Relaxed surfaces of MgIn2S4 (P4122)

Miller indices refer to the conventional cell with roughly a = 7.6 Å, c = 10.7 Å. A slab's termination, or an adsorbate's site, needn't be the most stable one. Unless it was free, the lattice is the bulk crystal's, which may come from another functional.

A (210) slab (32 In, 16 Mg and 64 S atoms), relaxed in r2SCAN+rVV10:
112
Lattice="10.7193 0 0 0 16.9609 0 0 0 28.091" pbc="T T F"
S 10.623 14.377 6.88
S 0.124 6.233 7.068
S 8.215 0.295 7.626
S 2.687 8.829 7.838
S 2.282 0.014 8.194
Mg 10.537 8.591 8.155
S 8.123 8.692 8.162
In 10.47 16.504 8.214
In 2.163 6.594 8.365
In 0.962 13.111 8.515
In 9.882 4.606 8.647
S 5.202 2.624 8.71
S 5.494 11.283 8.73
S 0.262 2.536 8.877
S 10.606 10.951 8.98
Mg 2.794 2.269 9.093
Mg 7.985 10.997 9.129
In 6.799 0.883 9.495
S 8.052 13.519 9.491
S 7.865 5.183 9.843
In 4.124 9.545 9.795
S 2.844 4.904 9.894
S 2.858 13.551 9.947
Mg 5.382 4.671 9.984
In 5.623 13.418 10.057
In 7.912 7.72 10.423
S 0.065 7.646 10.534
In 2.708 16.104 10.511
S 5.335 7.46 10.593
S 5.342 15.948 10.571
S 0.003 16.131 10.72
Mg 10.713 1.724 11.328
S 2.572 1.618 11.479
S 8.147 1.783 11.471
S 8.135 10.108 11.488
In 0.058 10.212 11.472
In 9.232 14.291 11.49
S 2.646 10.241 11.686
In 1.384 5.919 11.753
Mg 8.072 4.22 12.25
S 10.641 4.094 12.378
S 5.487 4.317 12.41
S 0.071 12.602 12.417
Mg 2.641 12.74 12.379
S 5.254 12.783 12.457
S 7.999 6.726 12.945
S 2.812 15.201 12.989
In 5.415 6.811 13.173
Mg 5.329 15.264 13.176
In 3.983 2.524 13.256
In 6.745 11.02 13.345
S 7.867 15.243 13.304
S 2.83 6.866 13.447
In 8.063 0.775 13.836
S 10.657 0.981 13.891
S 0.107 9.453 13.99
S 5.466 0.724 14.101
S 5.298 9.195 14.2
In 2.704 9.401 14.255
S 8.19 3.311 14.644
In 1.385 16.118 14.746
In 9.343 7.653 14.835
S 2.508 11.894 14.787
In 0.055 3.365 14.918
Mg 10.688 11.873 14.915
S 2.639 3.451 15.146
S 8.172 11.936 15.102
S 10.614 14.355 15.634
S 0.128 5.859 15.681
S 5.282 6.082 15.713
Mg 8 14.398 15.712
S 5.431 14.536 15.674
Mg 2.713 5.957 15.841
In 6.744 4.257 16.338
S 8.005 16.896 16.405
S 2.776 0.069 16.603
S 2.787 8.394 16.62
S 7.931 8.558 16.612
In 3.872 12.846 16.601
In 5.417 16.925 16.619
Mg 5.354 8.453 16.763
S 5.363 11.007 17.371
S 10.694 2.717 17.498
S 10.702 11.19 17.52
S 5.425 2.53 17.557
In 8.068 11.033 17.58
In 2.552 2.456 17.668
In 0.263 13.72 18.034
Mg 0.023 5.505 18.107
S 8.217 13.587 18.144
S 2.505 4.994 18.248
S 8.204 5.272 18.197
In 9.484 0.632 18.296
In 1.439 9.294 18.596
S 2.693 13.619 18.6
Mg 8.154 7.907 18.998
Mg 2.626 16.141 18.962
S 5.246 16.187 19.111
S 5.621 7.641 19.214
In 4.522 5.571 19.444
S 10.562 7.553 19.381
S 0.134 15.855 19.361
In 6.322 14.026 19.576
In 7.522 3.582 19.726
S 2.763 1.485 19.929
Mg 5.178 1.585 19.936
S 7.641 10.162 19.897
In 5.11 10.634 19.877
S 8.046 1.348 20.253
S 2.856 9.881 20.465
S 5.483 3.944 21.023
S 5.263 12.76 21.211

A (100) slab (16 In, 8 Mg and 32 S atoms), relaxed in r2SCAN+rVV10:
56
Lattice="7.5852 0 0 0 10.7193 0 0 0 29.8393" pbc="T T F"
S 5.376 7.905 7.072
S 5.43 3.141 7.445
In 5.415 5.625 7.72
S 3.468 0.064 9
S 7.517 0.113 8.975
In 5.541 9.397 9.085
S 7.396 5.116 9.246
Mg 7.225 2.514 9.285
In 3.939 2.447 9.414
S 3.708 5.176 9.53
In 1.686 6.374 9.937
Mg 1.638 0.054 10.781
S 1.766 2.589 10.845
S 5.664 2.801 11.212
Mg 5.667 5.354 11.244
S 5.676 7.923 11.205
S 1.825 8.298 11.273
In 1.886 3.93 12.948
S 3.556 10.684 12.911
S 7.517 5.477 12.992
In 3.82 8.104 12.954
Mg 7.53 8.094 12.98
S 0.1 10.644 12.958
In 5.64 1.255 13.141
S 3.884 5.449 13.092
S 1.875 8.121 14.727
S 5.709 7.965 14.792
In 1.822 10.718 14.878
S 1.876 2.606 15.047
In 5.763 5.358 14.961
S 5.71 2.761 15.113
S 3.701 0.089 16.747
In 1.946 6.615 16.698
S 0.068 0.118 16.847
Mg 0.056 2.735 16.86
In 3.765 2.744 16.885
S 4.029 5.325 16.928
S 7.486 5.284 16.881
In 5.699 9.29 16.892
S 1.909 2.563 18.634
S 5.76 2.939 18.566
S 1.921 8.161 18.628
Mg 1.918 10.714 18.595
S 5.82 7.948 18.994
Mg 5.948 5.413 19.059
In 5.899 1.014 19.903
S 3.877 10.536 20.31
In 3.646 7.807 20.425
Mg 0.36 7.873 20.554
S 0.189 10.476 20.594
In 2.044 4.037 20.755
S 4.117 5.423 20.839
S 0.068 5.473 20.865
In 2.17 0.266 22.12
S 2.155 8.501 22.395
S 2.209 2.545 22.767

A (210) slab (48 In, 24 Mg and 96 S atoms), relaxed in r2SCAN+rVV10 with the first 54 atoms held:
168
Lattice="10.7193 0 0 0 16.9609 0 0 0 34.8214" pbc="T T F"
S 0.108 5.864 14.083
Mg 2.68 5.964 14.074
S 7.969 16.87 14.728
S 2.788 8.416 14.795
In 6.7 4.227 14.862
Mg 5.36 8.425 14.894
In 4.02 12.716 14.88
In 5.36 16.891 14.902
S 2.751 0.056 15.022
S 7.932 8.5 14.961
In 8.039 10.989 15.644
S 10.648 11.163 15.623
S 0.071 2.7 15.659
S 5.289 2.406 15.806
In 2.68 2.579 15.785
S 5.431 10.869 15.771
S 8.11 13.513 16.407
In 9.379 0.853 16.549
Mg 0 5.143 16.535
S 2.572 5.069 16.468
In 0 13.639 16.528
S 8.147 5.152 16.635
In 1.34 9.342 16.567
S 2.609 13.66 16.701
S 5.467 7.704 17.347
S 10.612 7.538 17.43
Mg 8.039 7.605 17.356
S 5.252 16.207 17.392
S 0.108 16.041 17.475
Mg 2.68 16.14 17.466
S 7.969 10.085 18.12
S 2.788 1.632 18.187
Mg 5.36 1.641 18.286
In 4.02 5.932 18.272
In 5.36 10.106 18.294
In 6.7 14.403 18.254
S 7.932 1.715 18.353
S 2.751 10.233 18.415
In 8.039 4.205 19.037
S 10.648 4.379 19.016
S 0.071 12.877 19.051
S 5.431 4.084 19.163
S 5.289 12.582 19.198
In 2.68 12.756 19.177
S 8.11 6.728 19.799
In 0 6.855 19.92
In 9.379 11.029 19.941
S 2.572 15.246 19.86
Mg 0 15.32 19.927
In 1.34 2.558 19.959
S 8.147 15.329 20.027
S 2.609 6.876 20.093
Mg 8.039 0.82 20.748
S 5.467 0.92 20.739
S 5.416 11.033 6.86
S 5.285 2.812 6.979
S 7.883 13.868 7.637
S 2.786 5.364 7.79
Mg 3.124 3.06 7.938
S 7.855 5.312 8.087
S 3.057 13.584 8.145
Mg 5.386 5.131 8.154
In 5.591 13.167 8.189
In 4.426 9.737 8.516
In 6.158 1.277 8.592
S 10.661 7.905 8.708
S 0.143 16.276 8.695
S 5.438 7.571 9.017
S 5.161 16.097 8.963
In 8.143 7.528 9.098
In 2.57 15.819 9.118
S 8.051 10.096 9.457
In 9.27 14.465 9.524
S 2.549 1.579 9.697
In 1.354 6.033 9.668
S 8.21 1.793 9.797
Mg 0.045 1.491 9.912
S 2.515 10.244 9.934
In 10.53 10.117 9.955
Mg 8.098 4.277 10.368
S 10.674 4.102 10.519
S 5.421 4.246 10.541
S 0.057 12.608 10.51
Mg 2.695 12.718 10.528
S 5.332 12.697 10.671
Mg 5.399 15.198 11.423
S 7.955 6.63 11.468
In 5.304 6.692 11.493
In 6.838 10.92 11.48
S 2.809 15.107 11.516
S 7.952 15.32 11.527
In 3.952 2.541 11.562
S 2.716 6.85 11.632
In 8.017 0.824 12.25
S 10.64 0.976 12.32
S 5.404 0.696 12.364
S 5.325 9.164 12.414
In 2.728 9.385 12.402
S 0.077 9.477 12.381
S 8.077 3.353 12.953
S 2.589 11.867 13.039
In 10.658 3.506 13.087
Mg 0.038 11.978 13.088
In 9.378 7.625 13.21
S 8.201 11.933 13.247
In 1.338 16.093 13.211
S 2.55 3.495 13.325
Mg 8.02 14.398 13.929
S 5.466 14.494 13.934
S 5.239 6.015 13.99
S 10.588 14.316 14.037
S 10.598 0.769 20.831
S 5.228 9.429 20.785
S 0.106 9.251 20.888
Mg 2.66 9.348 20.892
S 7.91 3.29 21.496
In 6.698 7.652 21.61
S 2.842 11.812 21.574
In 4.018 16.12 21.612
In 5.299 3.278 21.735
Mg 5.397 11.767 21.733
S 7.949 11.878 21.782
S 2.717 3.431 21.869
S 5.436 14.268 22.44
In 8.088 14.361 22.419
S 10.684 14.581 22.407
S 5.28 5.808 22.501
S 0.044 6.089 22.457
In 2.658 5.96 22.571
S 8.076 16.896 23.19
In 10.664 0.092 23.328
In 9.311 4.244 23.26
S 2.593 8.426 23.295
S 8.168 8.638 23.305
In 1.478 12.825 23.341
S 2.595 0.154 23.354
Mg 0.039 8.547 23.398
S 10.692 11.049 24.15
S 0.061 2.539 24.281
S 5.314 2.682 24.303
Mg 8.055 11.028 24.293
S 5.417 11.137 24.311
Mg 2.738 2.507 24.454
Mg 5.404 5.293 24.91
S 7.874 13.501 24.887
In 5.171 13.629 24.867
S 2.85 4.992 25.024
S 7.909 5.205 25.124
In 6.714 0.751 25.153
In 3.91 9.28 25.297
S 2.692 13.65 25.365
In 7.93 7.926 25.704
In 2.783 16.217 25.724
S 0.078 16.174 25.804
S 10.52 7.648 25.859
S 5.503 7.469 26.127
S 5.302 15.841 26.113
In 0.799 5.507 26.229
In 9.785 14.008 26.306
In 0.231 10.578 26.633
S 2.495 1.472 26.734
Mg 0.027 1.654 26.667
S 8.417 10.161 26.676
Mg 8.484 3.724 26.884
S 8.145 1.42 27.031
S 2.523 9.877 27.184
S 10.644 3.973 27.842
S 0.057 12.712 27.961

A (211) slab (48 In, 24 Mg and 96 S atoms), relaxed in r2SCAN+rVV10 with the first 56 atoms held:
168
Lattice="13.1315 0 0 -4.3687 14.5219 0 0 0 33.6251" pbc="T T F"
Mg 2.188 5.646 13.638
S 5.536 0.556 14.267
S 4.341 4.424 14.343
S 2.228 11.693 14.286
S 11.094 4.383 14.362
S 3.356 7.805 14.358
S 8.898 11.553 14.365
S 9.951 7.937 14.495
S 12.08 0.7 14.564
In 8.758 3.635 14.785
In 6.561 10.893 14.811
Mg -1.06 6.647 15.176
Mg 5.435 6.561 15.229
Mg -2.188 10.202 15.15
In -3.325 13.81 15.236
In 3.331 13.919 15.169
In -0.003 3.014 15.27
In 4.368 2.301 15.603
In 2.195 9.587 15.611
S 1.019 5.306 15.889
S -1.161 12.48 15.858
S -0.142 8.889 15.997
S 8.784 1.549 16.105
S 2.031 1.584 16.077
S 7.555 5.368 16.069
S 6.529 8.755 16.086
S 5.427 12.679 16.122
In 8.753 7.553 16.753
Mg 10.938 0.366 16.872
S 10.978 6.413 17.52
S 9.918 9.798 17.501
S 12.106 2.525 17.592
S 4.517 6.273 17.6
S 2.344 13.625 17.596
S 8.722 13.666 17.578
S 5.57 2.657 17.729
S 3.329 9.942 17.798
In 2.18 5.613 18.046
In 0.007 12.877 18.019
Mg 7.69 1.367 18.41
Mg 6.563 4.922 18.384
In -1.05 8.639 18.403
Mg 1.053 1.281 18.463
In 5.425 8.53 18.47
In 4.378 12.256 18.504
In 10.945 4.307 18.845
In 8.749 11.543 18.837
S 9.769 0.026 19.123
S 7.589 7.2 19.092
S 8.608 3.609 19.231
S 3.174 0.088 19.303
S 2.147 3.475 19.32
S 0.034 10.791 19.339
S 6.413 10.826 19.311
S 1.046 7.399 19.356
In 4.372 2.273 19.987
S 1.044 11.395 7.421
S 2.292 7.431 7.462
S 4.508 0.473 7.652
S 3.51 3.916 7.691
S 11.226 0.444 7.77
S 9.118 7.683 7.794
Mg 2.587 1.777 7.894
S 10.034 4.055 8.029
S 7.861 11.225 8.021
In 1.417 9.347 8.57
Mg 5.344 2.565 8.747
Mg 10.94 6.224 8.837
Mg 11.861 2.66 8.876
In 9.798 9.892 8.928
In 8.548 13.428 8.933
In 4.857 14.271 8.939
In 2.327 5.604 9.034
In 7.113 7.177 9.025
In 0.089 12.941 9.003
S -1.055 8.581 9.364
S 0.876 1.281 9.464
S 7.57 1.461 9.539
S -0.07 4.884 9.501
S 5.348 8.69 9.538
S 4.352 12.041 9.488
S 6.554 4.828 9.569
S -2.307 12.235 9.565
In 8.795 3.656 10.134
Mg 6.477 10.872 10.196
S 2.192 9.611 11.033
S 4.507 2.314 11.12
S 9.909 5.88 11.117
S 10.917 2.426 11.175
S 8.66 9.694 11.186
S 7.639 13.015 11.24
S 1.204 13.246 11.244
S 3.339 5.955 11.34
In 2.172 1.648 11.588
In -0.108 8.881 11.652
Mg 3.319 11.907 11.782
Mg 6.581 0.985 11.888
In -1.021 4.66 11.891
In 4.368 8.288 11.905
In 5.453 4.582 11.987
Mg -3.319 11.866 11.959
In 10.909 0.32 12.447
In 8.722 7.587 12.436
S 7.615 3.265 12.598
S 5.368 10.559 12.635
S 4.209 14.145 12.756
S 1.049 3.427 12.9
S 0.02 6.784 12.908
S 6.398 6.873 12.851
S -1.246 10.677 12.865
S -2.228 14.04 12.859
In 0.028 12.837 13.474
Mg 2.162 9.62 20.081
S 5.55 4.516 20.719
S 6.625 1.184 20.751
S 4.344 8.435 20.819
S 3.418 11.731 20.845
S 0.172 0.997 20.871
S -2.015 8.357 20.854
S -3.172 11.905 21.027
S -1.051 4.659 21.074
In 10.972 0.321 21.173
In 8.777 7.629 21.17
In 7.708 3.395 21.645
In 1.044 3.269 21.698
In -0.012 6.967 21.742
Mg 5.507 10.514 21.737
Mg -1.064 10.623 21.744
Mg -2.168 14.143 21.708
In 4.386 6.287 21.925
In 2.315 13.58 21.974
S 3.199 1.945 22.33
S 1.026 9.24 22.363
S 9.842 2.097 22.492
S 8.842 5.545 22.512
S 7.666 9.363 22.495
S 6.622 12.75 22.468
S 2.088 5.566 22.62
S 0.02 12.9 22.617
In 8.893 11.569 23.449
Mg 10.891 4.277 23.467
S -0.056 3.1 24.107
S 6.649 3.093 24.095
S -1.069 6.453 24.122
S 5.74 6.669 24.068
S -2.069 10.38 24.127
S -3.095 13.79 24.112
S 4.515 10.18 24.179
S 3.266 13.88 24.313
In 4.298 2.273 24.548
In 12.622 0.74 24.616
In 2.094 9.588 24.581
In 10.376 8.174 24.691
In 5.531 12.499 24.735
In 8.8 1.716 24.785
Mg 7.92 5.306 24.808
Mg 6.78 9.019 24.773
Mg 1.016 5.267 24.943
In 0.701 13.095 25.05
In 3.883 6.137 25.444
S 7.524 11.236 25.59
S 9.683 3.842 25.653
S 10.607 0.204 25.878
S 8.445 7.499 25.911
S 3.044 3.968 25.97
S 1.984 7.461 25.988
S 4.326 0.53 26.204
S 1.136 11.066 26.226
